Relaxed structures from a DFT study of N on O's site next to interstitial H in SiO2 (P3221)

They can include metastable forms, forms that only their symmetry keeps from distorting, and reference structures, such as a clean host or a free molecule. Many lattices were held, and may come from another functional. Learned potentials proposed many of the starting structures, and made any amorphous part.

A supercell with the defect (1 H, 1 N, 47 O and 24 Si atoms, charge +1, net moment 1 μB), relaxed in HSE06:
73
Lattice="0 -8.5203 -5.416 0 8.5203 -5.416 9.8384 0 -5.416" pbc="T T T"
O 8.13 0.627 -13.816
O 6.22 -1.111 -13.318
O 8.703 3.119 -13.28
Si 9.751 -4.286 -12.66
Si 7.151 0.033 -12.687
Si 9.632 4.247 -12.625
O 8.859 -3.116 -11.975
O 6.254 1.176 -12.011
O 8.733 5.405 -11.976
O 3.337 -0.578 -11.457
O 8.067 -0.632 -11.518
O 5.671 3.658 -11.443
Si 8.556 -2.006 -10.888
Si 3.795 -1.991 -10.833
Si 6.206 2.273 -10.826
Si 8.675 6.532 -10.818
O 7.666 -6.009 -10.202
O 5.258 -1.798 -10.193
O 2.762 2.497 -10.169
O 7.673 2.498 -10.198
O 2.776 -2.464 -9.681
O 7.693 -2.525 -9.655
O 0.286 1.781 -9.655
O 5.227 1.761 -9.653
O 7.669 6.049 -9.654
Si 8.657 -6.512 -9.037
Si 1.318 -2.254 -9.038
Si 6.221 -2.278 -8.998
Si 3.773 2.008 -9.015
Si 8.675 2 -9.041
Si 6.2 6.261 -9.037
O 5.723 -3.661 -8.364
O 0.827 -3.65 -8.4
O 3.258 0.622 -8.375
O 8.181 0.61 -8.393
O 5.71 4.883 -8.369
O 3.843 -5.421 -7.873
O 1.375 -1.151 -7.855
O 6.313 -1.146 -7.862
O 3.823 3.132 -7.86
O 8.788 3.124 -7.891
Si 4.764 -4.277 -7.222
Si 2.32 -0.003 -7.237
Si 7.239 0.006 -7.222
Si 4.765 4.268 -7.217
O 3.806 -3.125 -6.625
O 1.363 1.104 -6.561
O 6.302 1.155 -6.603
O 3.825 5.423 -6.595
O 1.386 -7.403 -6.542
O 0.819 -4.896 -6.068
O 8.173 -0.609 -6.062
O 0.766 3.627 -6.084
O 5.689 3.651 -6.05
O 3.216 -0.632 -6.049
Si 3.757 -2.024 -5.459
Si 1.31 -6.272 -5.392
Si 1.299 2.26 -5.432
Si 6.212 2.26 -5.43
O 5.19 -1.801 -4.79
H 0.446 -0.505 -4.798
O 2.739 2.51 -4.772
O 0.298 6.756 -4.766
N 0.252 -1.508 -4.663
O 2.708 -2.543 -4.323
O 0.279 1.698 -4.3
O 5.202 1.738 -4.285
Si 3.758 1.997 -3.628
Si 1.382 -2.296 -3.489
O 0.704 -3.64 -2.991
O 3.216 0.618 -2.988
O 1.456 -1.188 -2.35
Si 2.37 0.021 -1.757

A supercell with the defect (1 H, 1 N, 47 O and 24 Si atoms, charge +1, net moment 1 μB), relaxed in PBEsol:
73
Lattice="0 -8.5203 -5.416 0 8.5203 -5.416 9.8384 0 -5.416" pbc="T T T"
O 8.121 0.592 -13.839
O 6.201 -1.143 -13.283
O 8.681 3.097 -13.254
Si 9.729 -4.28 -12.654
Si 7.137 0.031 -12.68
Si 9.623 4.251 -12.632
O 8.831 -3.08 -12.005
O 6.22 1.2 -12.043
O 8.713 5.431 -12.007
O 8.058 -0.586 -11.476
O 3.32 -0.551 -11.436
O 5.665 3.693 -11.419
Si 8.592 -1.972 -10.868
Si 3.801 -1.981 -10.837
Si 6.211 2.285 -10.831
Si 8.687 6.545 -10.818
O 7.7 -6.006 -10.23
O 5.286 -1.777 -10.218
O 2.794 2.508 -10.202
O 7.704 2.508 -10.231
O 2.809 -2.482 -9.654
O 7.713 -2.552 -9.645
O 0.321 1.765 -9.622
O 5.26 1.751 -9.628
O 7.705 6.035 -9.628
Si 8.665 -6.528 -9.034
Si 1.329 -2.27 -9.035
Si 6.225 -2.294 -9.003
Si 3.78 1.994 -9.019
Si 8.679 1.992 -9.044
Si 6.213 6.243 -9.033
O 0.821 -3.684 -8.421
O 5.704 -3.697 -8.399
O 3.247 0.586 -8.411
O 8.17 0.584 -8.416
O 5.708 4.841 -8.399
O 8.757 3.109 -7.866
O 3.811 -5.446 -7.84
O 1.358 -1.178 -7.824
O 6.298 -1.176 -7.835
O 3.8 3.104 -7.832
Si 4.744 -4.277 -7.222
Si 2.31 -0.003 -7.235
Si 7.226 0.005 -7.219
Si 4.755 4.262 -7.217
O 1.354 -7.378 -6.572
O 3.783 -3.098 -6.65
O 1.339 1.128 -6.59
O 6.271 1.17 -6.626
O 3.81 5.443 -6.622
O 0.763 3.663 -6.06
O 0.8 -4.861 -6.033
O 3.227 -0.589 -6.026
O 8.168 -0.574 -6.031
O 5.684 3.678 -6.022
Si 3.767 -2.004 -5.458
Si 1.313 -6.259 -5.39
Si 1.308 2.274 -5.434
Si 6.219 2.268 -5.426
O 5.227 -1.791 -4.812
H 0.463 -0.481 -4.789
O 2.773 2.523 -4.8
O 0.333 6.767 -4.79
N 0.271 -1.499 -4.672
O 2.739 -2.539 -4.294
O 0.311 1.69 -4.274
O 5.234 1.727 -4.251
Si 3.762 1.984 -3.626
Si 1.357 -2.292 -3.514
O 0.7 -3.67 -3.025
O 3.198 0.584 -3.02
O 1.426 -1.216 -2.316
Si 2.345 0.022 -1.762

A supercell with the defect (1 H, 1 N, 47 O and 24 Si atoms, charge +1, net moment 1 μB), relaxed in RPBE:
73
Lattice="0 -8.5203 -5.416 0 8.5203 -5.416 9.8384 0 -5.416" pbc="T T T"
O 8.125 0.576 -13.847
O 6.193 -1.152 -13.271
O 8.673 3.089 -13.24
Si 9.712 -4.282 -12.653
Si 7.133 0.031 -12.678
Si 9.621 4.251 -12.628
O 6.208 1.207 -12.053
O 8.793 -3.077 -12.025
O 8.703 5.443 -12.02
O 8.06 -0.571 -11.462
O 3.302 -0.54 -11.425
O 5.667 3.709 -11.41
Si 8.578 -1.976 -10.873
Si 3.796 -1.977 -10.833
Si 6.215 2.291 -10.83
Si 8.69 6.551 -10.818
O 7.717 -5.994 -10.238
O 5.292 -1.765 -10.227
O 2.805 2.519 -10.214
O 7.717 2.515 -10.241
O 7.723 -2.554 -9.628
O 2.818 -2.492 -9.637
O 5.271 1.744 -9.619
O 0.336 1.755 -9.612
O 7.722 6.022 -9.616
Si 8.671 -6.533 -9.033
Si 1.326 -2.275 -9.03
Si 6.22 -2.295 -9.001
Si 3.781 1.991 -9.02
Si 8.68 1.986 -9.039
Si 6.22 6.239 -9.034
O 0.809 -3.698 -8.43
O 5.7 -3.71 -8.411
O 3.244 0.572 -8.422
O 8.166 0.567 -8.427
O 5.7 4.829 -8.414
O 3.794 -5.452 -7.824
O 1.34 -1.184 -7.808
O 6.275 -1.181 -7.82
O 3.785 3.096 -7.82
O 8.731 3.097 -7.845
Si 4.737 -4.276 -7.22
Si 2.302 0.001 -7.235
Si 7.216 0.006 -7.217
Si 4.746 4.263 -7.217
O 3.773 -3.087 -6.656
O 1.337 -7.361 -6.59
O 1.325 1.14 -6.596
O 6.257 1.181 -6.633
O 3.791 5.45 -6.629
O 0.791 -4.837 -6.018
O 3.22 -0.574 -6.011
O 8.165 -0.558 -6.018
O 0.767 3.686 -6.044
O 5.687 3.697 -6.013
Si 3.779 -1.994 -5.456
Si 1.314 -6.248 -5.393
Si 1.313 2.286 -5.428
Si 6.225 2.278 -5.424
H 0.527 -0.537 -4.869
O 5.252 -1.771 -4.829
O 2.793 2.533 -4.811
O 0.346 6.78 -4.8
N 0.296 -1.528 -4.702
O 2.774 -2.55 -4.271
O 0.329 1.705 -4.249
O 5.252 1.726 -4.235
Si 3.768 1.982 -3.623
Si 1.377 -2.311 -3.51
O 0.712 -3.692 -3.031
O 3.202 0.569 -3.029
O 1.401 -1.215 -2.321
Si 2.332 0.026 -1.766

A supercell with the defect (1 H, 1 N, 47 O and 24 Si atoms, charge +1, net moment 1 μB), relaxed in r2SCAN:
73
Lattice="0 -8.5203 -5.416 0 8.5203 -5.416 9.8384 0 -5.416" pbc="T T T"
O 8.122 0.615 -13.823
O 6.215 -1.125 -13.303
O 8.695 3.111 -13.271
Si 9.737 -4.284 -12.657
Si 7.143 0.033 -12.683
Si 9.628 4.249 -12.628
O 8.843 -3.102 -11.984
O 6.238 1.184 -12.022
O 8.727 5.415 -11.986
O 8.063 -0.612 -11.501
O 3.323 -0.57 -11.45
O 5.667 3.669 -11.435
Si 8.567 -1.991 -10.88
Si 3.797 -1.986 -10.833
Si 6.206 2.277 -10.827
Si 8.68 6.537 -10.817
O 7.68 -6.01 -10.213
O 5.269 -1.793 -10.203
O 2.772 2.497 -10.182
O 7.683 2.495 -10.21
O 2.789 -2.467 -9.667
O 7.705 -2.523 -9.644
O 0.299 1.777 -9.64
O 5.237 1.76 -9.643
O 7.686 6.047 -9.641
Si 8.659 -6.518 -9.035
Si 1.321 -2.262 -9.035
Si 6.223 -2.281 -8.999
Si 3.774 2.003 -9.015
Si 8.674 1.998 -9.039
Si 6.207 6.253 -9.034
O 0.818 -3.661 -8.406
O 5.718 -3.672 -8.376
O 3.247 0.613 -8.383
O 8.175 0.601 -8.399
O 5.707 4.869 -8.381
O 3.831 -5.428 -7.863
O 6.303 -1.155 -7.852
O 8.768 3.12 -7.878
O 1.367 -1.164 -7.841
O 3.815 3.123 -7.849
Si 4.757 -4.276 -7.223
Si 2.312 -0.004 -7.233
Si 7.231 0.007 -7.219
Si 4.759 4.267 -7.216
O 1.372 -7.393 -6.553
O 3.802 -3.113 -6.634
O 1.347 1.107 -6.561
O 6.29 1.162 -6.609
O 3.82 5.433 -6.604
O 0.806 -4.884 -6.055
O 0.767 3.64 -6.079
O 3.213 -0.619 -6.036
O 8.167 -0.598 -6.049
O 5.684 3.662 -6.039
Si 3.765 -2.016 -5.457
Si 1.309 -6.266 -5.392
Si 1.302 2.267 -5.43
Si 6.215 2.266 -5.428
H 0.505 -0.528 -4.862
O 5.21 -1.797 -4.8
O 2.756 2.509 -4.787
O 0.313 6.758 -4.777
N 0.276 -1.517 -4.685
O 2.731 -2.543 -4.305
O 0.294 1.714 -4.279
O 5.217 1.739 -4.269
Si 3.761 1.993 -3.627
Si 1.38 -2.301 -3.498
O 0.701 -3.651 -3.005
O 3.208 0.608 -2.998
O 1.442 -1.196 -2.345
Si 2.356 0.022 -1.76
